Relaxed surfaces of Hg5SeS4 (R3m)

Miller indices refer to the conventional cell with roughly a = 4.2 Å, c = 51.9 Å. A slab's termination, or an adsorbate's site, needn't be the most stable one. Unless it was free, the lattice is the bulk crystal's, which may come from another functional.

A (11-20) slab (25 Hg, 20 S and 5 Se atoms), relaxed in r2SCAN:
50
Lattice="7.318 0 0 2.4393 17.2809 0 0 0 22.5901" pbc="T T F"
Se 4.93 16.242 6.697
S 7.278 2.558 6.938
S 4.844 5.9 6.976
S 2.402 9.325 6.975
S 7.257 12.748 6.97
Hg 0.321 0.159 7.427
Hg 5.093 3.514 7.645
Hg 2.697 6.946 7.629
Hg 7.572 10.378 7.621
Hg 5.077 13.816 7.605
Hg 5.989 17.112 8.955
Hg 1.094 3.3 9.082
Hg 5.999 6.704 9.083
Hg 3.581 10.135 9.064
Hg 8.431 13.545 9.061
Se 8.499 16.224 9.137
S 3.521 2.409 9.232
S 6.002 9.279 9.248
S 3.561 12.712 9.246
S 1.116 5.872 9.252
S 7.251 2.501 11.295
Hg 4.807 3.31 11.295
S 4.829 5.882 11.295
Hg 2.425 6.782 11.295
S 2.415 9.343 11.295
Hg 7.308 10.175 11.295
S 7.296 12.749 11.295
Hg 4.876 13.606 11.295
Se 4.886 16.27 11.295
Hg 9.709 17.222 11.295
S 1.116 5.872 13.338
S 6.002 9.279 13.342
S 3.561 12.712 13.344
S 3.521 2.409 13.358
Hg 1.094 3.3 13.508
Hg 5.999 6.704 13.507
Hg 3.581 10.135 13.526
Hg 8.431 13.545 13.529
Se 8.499 16.224 13.453
Hg 5.989 17.112 13.635
Hg 5.093 3.514 14.946
Hg 2.697 6.946 14.961
Hg 7.572 10.378 14.969
Hg 5.077 13.816 14.985
Hg 0.321 0.159 15.163
S 4.844 5.9 15.614
S 2.402 9.325 15.615
S 7.257 12.748 15.62
S 7.278 2.558 15.652
Se 4.93 16.242 15.893

A (0 1 -1 20) slab (25 Hg, 20 S and 5 Se atoms), relaxed in r2SCAN with the first 10 atoms held:
50
Lattice="4.225 0 0 0 29.8942 0 0 0 22.7982" pbc="T T F"
Hg 0 5.921 11.345
S 2.113 10.393 11.329
Hg 0 11.868 11.3
S 2.113 4.447 11.375
Se 2.113 16.399 11.367
Hg 0 23.924 11.44
S 2.113 28.395 11.421
Hg 0 29.869 11.392
Hg 0 17.986 11.498
S 2.113 22.447 11.464
Se 2.113 22.519 6.867
S 2.113 4.375 7.049
S 2.113 10.367 7.034
S 2.113 16.399 7.002
S 2.113 28.358 7.065
Hg 0 5.512 7.67
Hg 0 11.495 7.666
Hg 0 17.543 7.674
Hg 0 23.768 7.688
Hg 0 29.502 7.705
Hg 2.113 14.92 9.042
Hg 2.113 8.931 9.136
Hg 2.113 21.193 9.14
Hg 2.113 3.013 9.199
Hg 2.113 27.017 9.211
S 0 1.522 9.325
S 0 7.46 9.263
S 0 13.447 9.258
Se 0 19.558 9.326
S 0 25.541 9.422
S 0 1.575 13.43
S 0 7.512 13.353
Hg 2.113 9.013 13.543
Se 0 13.402 13.512
S 0 19.548 13.543
S 0 25.518 13.489
Hg 2.113 3.052 13.613
Hg 2.113 15.035 13.713
Hg 2.113 21.026 13.679
Hg 2.113 26.99 13.652
Hg 0 5.632 15.011
Hg 0 17.612 15.147
Hg 0 23.6 15.108
Hg 0 29.565 15.065
Hg 0 11.44 15.198
S 2.113 4.505 15.684
S 2.113 28.442 15.729
S 2.113 16.482 15.792
S 2.113 22.472 15.762
Se 2.113 10.127 15.931

A (11-23) slab (25 Hg, 20 S and 5 Se atoms), relaxed in r2SCAN with the first 18 atoms held:
50
Lattice="7.318 0 0 -1.2197 17.4096 0 0 0 24.3127" pbc="T T F"
S 0 1.503 10.438
Hg 4.879 2.331 10.54
S 4.879 4.881 10.851
Hg 2.439 5.704 10.952
S 2.439 8.255 11.264
Hg 0 9.077 11.364
S 0 11.63 11.676
Hg 4.879 12.453 11.777
Se 4.879 15.107 12.101
Hg 2.439 16.124 12.226
S 3.659 1.247 12.535
Hg 1.22 2.074 12.636
S 1.22 4.624 12.948
Hg 6.098 5.447 13.049
S 6.098 7.999 13.361
Hg 3.659 8.821 13.461
S 3.659 11.374 13.773
Hg 1.22 12.197 13.874
S 1.911 8.299 7.162
Hg 0.752 10.299 7.396
S -0.03 12.519 7.472
Se 5.019 15.692 7.607
S 3.836 1.781 8.262
Hg 4.901 13.247 8.351
Hg 2.825 16.737 8.504
S 1.367 5.113 8.686
Hg 3.671 8.674 8.704
Hg 1.685 2.696 8.988
S 6.037 8.551 9.172
Hg 6.599 6.169 9.333
Hg 1.313 12.666 9.626
S 3.638 11.648 9.66
Se 1.215 15.363 10.016
Hg 6.065 16.377 9.952
Se 1.223 14.878 14.254
Hg 5.988 15.671 14.468
S -0.007 0.912 14.605
Hg 4.819 1.647 14.758
S 4.662 4.316 14.917
Hg 0.346 8.982 15.063
Hg 2.162 5.569 15.15
Hg 5.196 12.292 15.499
S 2.533 7.925 15.624
S 0.09 11.254 15.983
Hg 2.835 15.749 16.078
Hg 1.694 1.668 16.262
Hg 6.549 4.26 16.284
Se 5.05 14.605 16.703
S 3.845 0.717 16.91
S 1.355 4.049 17.192

A (10-11) slab (15 Hg, 12 S and 3 Se atoms), relaxed in r2SCAN with the first 10 atoms held:
30
Lattice="4.225 0 0 -2.1125 17.3239 0 0 0 24.5401" pbc="T T F"
Se 0 16.384 10.72
Hg 0 13.717 10.908
S 0 6.107 11.445
Hg 0 3.544 11.626
S 2.113 12.976 12.183
Hg 2.113 10.41 12.364
S 2.113 2.799 12.901
Hg 2.113 0.254 13.081
S 0 9.67 13.639
Hg 0 7.106 13.82
Se -1.854 16.023 6.917
Hg 0.446 14.554 7.527
S 1.9 5.658 7.712
Hg 3.459 4.039 8.36
S -0.579 12.582 8.597
Hg 0.89 10.803 9.163
Hg 2.018 17.305 9.19
S 0.615 2.408 9.418
Hg 2.034 6.741 9.902
S 2.496 9.327 10.058
Se 2.117 16.479 14.411
Hg 2.057 13.479 14.671
S 2.115 6.231 15.07
Hg 2.196 3.578 15.321
Hg 0.042 1.056 15.918
S -0.049 13.367 15.967
Hg -0.002 10.869 16.054
Hg 2.112 8.074 16.504
S 0.064 3.214 16.821
S 2.104 10.149 17.486
